Relaxed surfaces of Sc2O2Sb (I4/mmm)

Miller indices refer to the conventional cell with roughly a = 3.6 Å, c = 12.4 Å. A slab's termination, or an adsorbate's site, needn't be the most stable one. Unless it was free, the lattice is the bulk crystal's, which may come from another functional.

A (101) slab (16 O, 8 Sb and 16 Sc atoms), relaxed in r2SCAN:
40
Lattice="6.797 0 0 1.9325 6.9862 0 0 0 28.8314" pbc="T T F"
Sb 8.581 6.911 8.038
O 3.414 0.923 8.213
O 4.609 4.337 8.201
Sc 5.785 5.975 8.549
Sc 4.807 2.363 8.641
Sc 2.058 1.237 9.733
Sc 3.159 4.803 9.692
O 3.398 2.798 9.996
O 4.524 6.25 10.072
Sb 6.835 3.516 10.79
Sb 5.884 0.195 10.862
O 2.5 1.165 11.786
O 3.441 4.678 11.771
Sc 3.872 2.686 12.059
Sc 4.864 6.155 12.128
Sc 1.065 1.593 13.229
Sc 2.019 5.072 13.244
O 2.466 3.075 13.542
O 3.416 6.569 13.543
Sb 4.881 0.482 14.341
Sb 5.814 4.08 14.491
O 1.432 1.487 15.29
O 2.415 4.979 15.289
Sc 2.833 2.969 15.602
Sc 3.811 6.476 15.587
Sc 7.764 5.393 16.704
Sc 6.823 1.877 16.772
O 1.398 3.397 17.046
O 2.389 6.87 17.061
Sb 3.861 1.046 18.041
Sb 4.811 4.368 17.97
O 0.5 1.764 18.836
O 8.104 5.299 18.76
Sc 1.84 3.325 19.098
Sc 2.672 6.745 19.139
Sc 5.888 2.2 20.191
Sc 6.842 5.574 20.282
O 6.087 0.225 20.63
O 7.282 3.639 20.618
Sb 4.046 4.637 20.793

A (101) slab (8 O, 4 Sb and 8 Sc atoms), relaxed in r2SCAN with the first 7 atoms held:
20
Lattice="3.6243 0 0 -1.8121 6.551 0 0 0 27.9607" pbc="T T F"
O 1.812 2.022 11.804
Sc 0 2.984 12.08
Sc 1.812 0.56 13.268
O 0 1.521 13.545
Sb 1.812 4.546 14.416
O 1.812 1.02 15.286
Sc 0 1.981 15.563
O 1.812 2.801 8.105
Sb 1.812 6.143 8.251
Sc 0 3.663 8.375
Sc 1.812 1.563 9.751
O 0 2.562 10.032
Sb 1.812 5.472 11.089
Sc 0 6.005 16.574
O 0 0.372 16.977
Sb 1.812 3.095 18.594
O 0 6.248 18.688
Sc 0 0.666 18.996
Sc 0 4.988 20.163
O 1.812 5.856 20.617

A (103) slab (12 O, 6 Sb and 12 Sc atoms), relaxed in r2SCAN:
30
Lattice="3.6243 0 0 -1.8121 8.3178 0 0 0 29.9867" pbc="T T F"
O 1.812 2.334 7.355
Sc 0 3.064 8.005
Sb 1.812 5.899 8.102
Sc 1.812 0.422 8.226
O 0 1.175 8.795
O 1.812 0.012 10.206
Sc 0 6.344 10.838
Sc 0 0.741 10.867
Sb 1.812 3.429 10.985
O 1.812 7.112 11.529
O 0 5.906 12.884
Sc 1.812 6.675 13.536
Sb 1.812 1.099 13.735
Sc 0 4.001 13.651
O 1.812 4.758 14.302
O 0 3.614 15.685
Sc 1.812 4.371 16.335
Sb 0 7.273 16.252
Sc 0 1.697 16.451
O 1.812 2.466 17.103
O 0 1.26 18.458
Sb 0 4.943 19.002
Sc 1.812 2.028 19.149
Sc 1.812 7.631 19.12
O 1.812 0.042 19.781
O 1.812 7.197 21.192
Sc 0 7.95 21.761
Sb 0 2.474 21.885
Sc 1.812 5.308 21.981
O 0 6.038 22.632

A (102) slab (28 O, 14 Sb and 28 Sc atoms), relaxed in r2SCAN:
70
Lattice="7.2485 0 0 0 14.5282 0 0 0 25.8933" pbc="T T F"
O 1.831 2.494 7.375
O 5.427 2.747 7.428
Sc 3.561 3.41 7.949
Sc 0.058 3.344 7.979
Sb 1.796 5.894 8.043
Sc 1.872 0.842 8.651
Sc 5.381 0.935 8.681
O 0 9.154 8.917
O 3.615 9.186 8.929
Sb 3.671 12.805 8.892
O 0.006 1.647 9.012
O 3.616 1.802 9.097
Sb 7.244 12.591 9.166
Sc 1.804 9.987 9.433
Sc 5.429 9.948 9.48
Sc 3.559 7.455 10.028
Sc 0.056 7.45 10.051
O 5.43 8.177 10.509
Sb 1.769 4.496 10.639
Sb 5.481 4.534 10.59
O 1.813 8.324 10.617
O 1.824 0.953 10.652
O 5.426 0.995 10.682
Sc 0.018 1.799 11.165
Sc 3.607 1.844 11.212
Sc 1.841 13.667 11.647
Sc 5.41 13.686 11.675
Sb 7.214 11.073 11.886
O 3.606 7.263 12.121
O 0.007 0.018 12.161
O 3.617 0.051 12.195
O 0.015 7.328 12.163
Sb 3.687 10.854 12.218
Sc 5.413 8.108 12.638
Sc 1.833 8.17 12.708
Sc 3.604 5.485 13.186
Sc 0.023 5.548 13.255
Sb 1.75 2.801 13.675
O 5.422 6.327 13.731
O 1.819 13.604 13.699
O 5.43 13.637 13.733
O 1.83 6.393 13.772
Sb 5.47 2.582 14.007
Sc 0.026 14.497 14.218
Sc 3.596 14.517 14.246
Sc 1.83 11.811 14.681
Sc 5.418 11.857 14.728
O 0.011 12.66 15.211
O 3.612 12.702 15.241
O 3.623 5.331 15.276
Sb 7.204 9.121 15.303
Sb 3.667 9.159 15.254
O 0.006 5.478 15.384
Sc 5.381 6.205 15.842
Sc 1.877 6.2 15.865
Sc 0.007 3.707 16.413
Sc 3.632 3.668 16.46
Sb 5.44 1.064 16.727
O 1.82 11.853 16.797
O 5.43 12.008 16.882
Sb 1.765 0.851 17.001
O 1.822 4.47 16.965
O 5.436 4.501 16.977
Sc 0.055 12.72 17.212
Sc 3.564 12.814 17.242
Sb 3.64 7.761 17.85
Sc 1.875 10.246 17.945
Sc 5.378 10.311 17.914
O 0.009 10.909 18.465
O 3.606 11.161 18.518

A (001) slab (8 O, 4 Sb and 8 Sc atoms), relaxed in r2SCAN:
20
Lattice="3.6243 0 0 0 7.2485 0 0 0 27.4908" pbc="T T F"
Sb 0 0 7.554
Sc 1.812 1.636 9.621
Sc 1.812 5.613 9.621
O 1.812 3.624 10.256
O 0 1.777 10.635
O 0 5.472 10.635
O 1.812 0 10.83
Sc 0 3.624 11.44
Sc 0 0 11.74
Sb 1.812 1.977 13.745
Sb 1.812 5.271 13.745
Sc 0 0 15.751
Sc 0 3.624 16.05
O 1.812 0 16.661
O 0 1.777 16.856
O 0 5.472 16.856
O 1.812 3.624 17.235
Sc 1.812 1.636 17.869
Sc 1.812 5.613 17.869
Sb 0 0 19.937

A (001) slab (16 O, 8 Sb and 16 Sc atoms), relaxed in r2SCAN:
40
Lattice="7.2485 0 0 -3.6243 7.2485 0 0 0 27.4908" pbc="T T F"
Sb 0 2.569 7.336
Sb 3.624 6.989 7.677
Sc 1.631 1.769 9.664
Sc 5.618 1.769 9.664
Sc -1.933 5.557 9.715
Sc 1.933 5.557 9.715
O 3.624 1.758 10.312
O 0 5.546 10.368
O -1.819 3.646 10.515
O 1.819 3.646 10.515
O 1.767 0.012 10.775
O 5.481 0.012 10.775
O 3.624 5.411 10.825
O 0 1.842 10.89
Sc 3.624 3.48 11.531
Sc 0 3.773 11.532
Sc 3.624 0.051 11.609
Sc 0 0.007 11.836
Sb 1.983 1.863 13.75
Sb 5.266 1.863 13.75
Sb -1.642 5.385 13.741
Sb 1.642 5.385 13.741
Sc 3.624 7.242 15.654
Sc 0 7.197 15.881
Sc 3.624 3.475 15.958
Sc 0 3.768 15.96
O 3.624 5.407 16.601
O 0 1.838 16.665
O -1.857 7.237 16.715
O 1.857 7.237 16.715
O 1.805 3.602 16.976
O 5.443 3.602 16.976
O 3.624 1.703 17.123
O 0 5.49 17.179
Sc 1.691 1.691 17.776
Sc 5.557 1.691 17.776
Sc -1.994 5.48 17.827
Sc 1.994 5.48 17.827
Sb 0 0.259 19.813
Sb 3.624 4.679 20.155
